Relaxed structures: I4/m XeIF7(001) on I41/a CaZnF4(001)

1 cell of XeIF7(001) on 2 of CaZnF4(001), with [010] along [110]; the film is strained by −0.1% and −0.1% in the plane and +0.4% along its normal. The learned potential PET-MAD placed the film on the substrate, for up to three pairs of terminations. DFT then relaxed up to 6 Å on each side of the interface, with the rest of the substrate held and the rest of the film rigid, and the same atoms of each slab alone.

The interface (14 Ca, 112 F, 8 I, 8 Xe and 14 Zn atoms), relaxed in r2SCAN+rVV10:
156
Lattice="5.2394 5.2394 0 -5.2394 5.2394 0 0 0 57.6" pbc="T T F"
F 1.107 1.304 7.092
F -1.109 3.938 7.093
F 1.107 6.543 7.092
F -1.109 9.178 7.093
Zn -0.002 0.001 7.899
Zn -0.002 5.24 7.899
Ca -2.621 2.621 8.1
Ca 2.618 2.621 8.1
F -3.89 4.298 8.944
F 1.35 4.298 8.944
F -1.355 6.181 8.942
F 3.884 6.181 8.942
F 1.386 1.712 9.852
F -1.389 3.537 9.851
F 1.386 6.951 9.852
F -1.389 8.777 9.851
Zn -0.002 2.623 10.811
Ca -2.622 5.242 10.755
Ca 2.618 5.242 10.755
Zn -0.002 7.862 10.811
F -0.949 1.244 11.763
F 0.95 3.996 11.762
F -0.949 6.483 11.763
F 0.95 9.235 11.762
F -1.665 3.968 12.528
F 3.575 3.968 12.528
F -3.575 6.511 12.528
F 1.665 6.511 12.528
Ca 0 0 13.526
Zn -2.62 2.62 13.526
Zn 2.62 2.62 13.526
Ca 0 5.239 13.526
F -1.271 1.665 14.525
F 1.271 3.575 14.525
F -1.271 6.904 14.525
F 1.271 8.814 14.525
F -1.271 4.285 15.258
F 3.968 4.285 15.258
F -3.968 6.194 15.258
F 1.271 6.194 15.258
Ca 0 2.62 16.257
Zn -2.62 5.239 16.257
Zn 2.62 5.239 16.257
Ca 0 7.859 16.257
F -3.575 3.891 17.255
F 1.665 3.891 17.255
F -1.665 6.588 17.255
F 3.575 6.588 17.255
F 0.955 1.348 17.988
F -0.955 3.891 17.988
F 0.955 6.588 17.988
F -0.955 9.13 17.988
Zn 0 0 18.987
Ca -2.62 2.62 18.987
Ca 2.62 2.62 18.987
Zn 0 5.239 18.987
F -3.891 4.285 19.985
F 1.348 4.285 19.985
F -1.348 6.194 19.985
F 3.891 6.194 19.985
F 1.37 1.664 20.739
F -1.367 3.577 20.732
F -1.369 8.818 20.734
F 1.382 6.904 20.754
Zn -0.005 2.616 21.694
Ca -2.616 5.244 21.741
Ca 2.626 5.232 21.75
Zn 0.003 7.869 21.68
F -0.913 1.225 22.658
F 0.934 3.991 22.653
F -0.904 6.484 22.651
F 0.939 9.225 22.664
F -1.649 3.969 23.503
F 3.587 3.956 23.548
F -3.567 6.502 23.541
F 1.698 6.474 23.589
Ca -5.213 5.223 24.413
Ca -0.009 5.236 24.383
Zn -2.567 2.612 24.547
Zn 2.61 2.622 24.575
F -1.2 1.606 25.376
F 1.292 3.724 25.379
F -1.387 6.682 25.4
F 1.399 8.96 25.394
F 3.959 4.156 26.34
F -4.918 5.234 27.801
F 2.445 3.167 27.947
F 2.96 5.751 27.886
F -0.209 7.868 27.911
I 4.011 4.201 28.195
F -0.473 0.828 30.434
Xe 1.404 1.593 30.446
F 2.16 4.958 30.474
Xe 1.406 6.839 30.457
F -1.958 7.59 30.476
F 0.656 8.72 30.455
F -1.227 4.227 31.668
I 4.016 4.22 32.632
F 2.395 3.283 32.971
F -4.842 5.161 32.959
F 3.076 5.841 32.968
F -0.281 7.84 32.964
F -0.286 2.606 33.187
F -2.844 3.281 33.195
F 0.395 5.163 33.193
F -2.166 5.844 33.196
I -1.225 4.224 33.526
F 4.023 4.221 34.477
Xe 1.399 1.615 35.727
F -1.976 2.437 35.725
F 0.576 3.471 35.719
F -3.027 4.997 35.735
F -0.457 6.045 35.725
Xe 1.397 6.877 35.728
F 4.02 4.228 36.979
I -1.221 4.219 37.93
F -0.379 2.542 38.243
F -2.907 3.396 38.247
F 0.454 5.068 38.235
F -2.064 5.894 38.24
F 2.332 3.398 38.49
F -4.78 5.052 38.513
F 3.179 5.903 38.501
F -0.389 7.782 38.508
I 4.014 4.224 38.816
F -1.217 4.221 39.767
F -0.457 0.805 41.016
Xe 1.397 1.637 41.018
F 2.213 4.997 41.026
Xe 1.399 6.854 41.018
F -1.977 7.676 41.015
F 0.576 8.71 41.01
F -1.22 4.228 42.269
I 4.019 4.219 43.221
F -4.833 5.169 43.545
F -0.273 7.829 43.543
F 2.387 3.281 43.569
F 3.084 5.853 43.56
F -0.276 2.587 43.81
F -2.847 3.276 43.815
F 0.416 5.17 43.808
F -2.163 5.854 43.811
I -1.217 4.224 44.131
F 4.03 4.215 45.1
Xe 1.403 1.594 46.317
F -1.941 2.338 46.335
F 0.65 3.476 46.326
F -3.078 4.957 46.335
F -0.47 6.087 46.338
Xe 1.413 6.833 46.332
I -1.212 4.21 48.628
F -0.366 2.519 48.927
F -2.914 3.371 48.92
F 0.482 5.061 48.912
F -2.051 5.904 48.919
F -1.211 4.219 50.484

The strained slab of I4/m XeIF7(001) alone (56 F, 8 I and 8 Xe atoms), relaxed in r2SCAN+rVV10:
72
Lattice="5.2394 5.2394 0 -5.2394 5.2394 0 0 0 38.4" pbc="T T F"
F 4.025 4.227 7.156
F 2.326 3.402 8.707
F -4.752 5.041 8.704
F 3.199 5.923 8.701
F -0.393 7.769 8.708
I 4.024 4.228 8.984
Xe 1.397 1.613 11.249
F -0.472 0.845 11.259
F 2.178 4.99 11.263
Xe 1.395 6.854 11.252
F -1.974 7.625 11.257
F 0.615 8.716 11.257
F -1.233 4.234 12.494
I 4.016 4.232 13.453
F 2.395 3.288 13.784
F -4.84 5.169 13.786
F 3.079 5.854 13.784
F -0.281 7.851 13.78
F -0.291 2.612 14.011
F -2.848 3.288 14.018
F 0.393 5.164 14.017
F -2.164 5.853 14.012
I -1.231 4.231 14.349
F 4.017 4.228 15.3
F -1.982 2.444 16.548
F 0.571 3.478 16.543
F -0.462 6.052 16.549
Xe 1.393 1.622 16.551
F -3.032 5.004 16.558
Xe 1.392 6.884 16.551
F 4.014 4.235 17.802
I -1.226 4.226 18.753
F -0.385 2.549 19.067
F -2.912 3.403 19.07
F 0.448 5.075 19.059
F -2.07 5.901 19.063
F 2.326 3.405 19.314
F -4.786 5.059 19.336
F 3.173 5.91 19.324
F -0.395 7.789 19.331
I 4.009 4.231 19.639
F -1.222 4.228 20.591
F -0.462 0.812 21.839
Xe 1.392 1.644 21.842
F 2.207 5.004 21.849
Xe 1.393 6.861 21.841
F -1.982 7.683 21.838
F 0.571 8.717 21.833
F -1.225 4.235 23.092
I 4.013 4.226 24.044
F 2.381 3.288 24.392
F -4.839 5.176 24.368
F 3.078 5.86 24.383
F -0.278 7.836 24.366
F -0.281 2.594 24.634
F -2.852 3.282 24.638
F 0.41 5.177 24.631
F -2.168 5.861 24.634
I -1.222 4.231 24.955
F 4.025 4.222 25.923
Xe 1.397 1.601 27.14
F 0.644 3.483 27.149
F -1.947 2.345 27.159
F -3.083 4.964 27.158
F -0.476 6.094 27.161
Xe 1.407 6.84 27.155
I -1.218 4.217 29.451
F -2.92 3.378 29.744
F 0.476 5.067 29.735
F -2.056 5.911 29.742
F -0.372 2.526 29.75
F -1.217 4.226 31.307
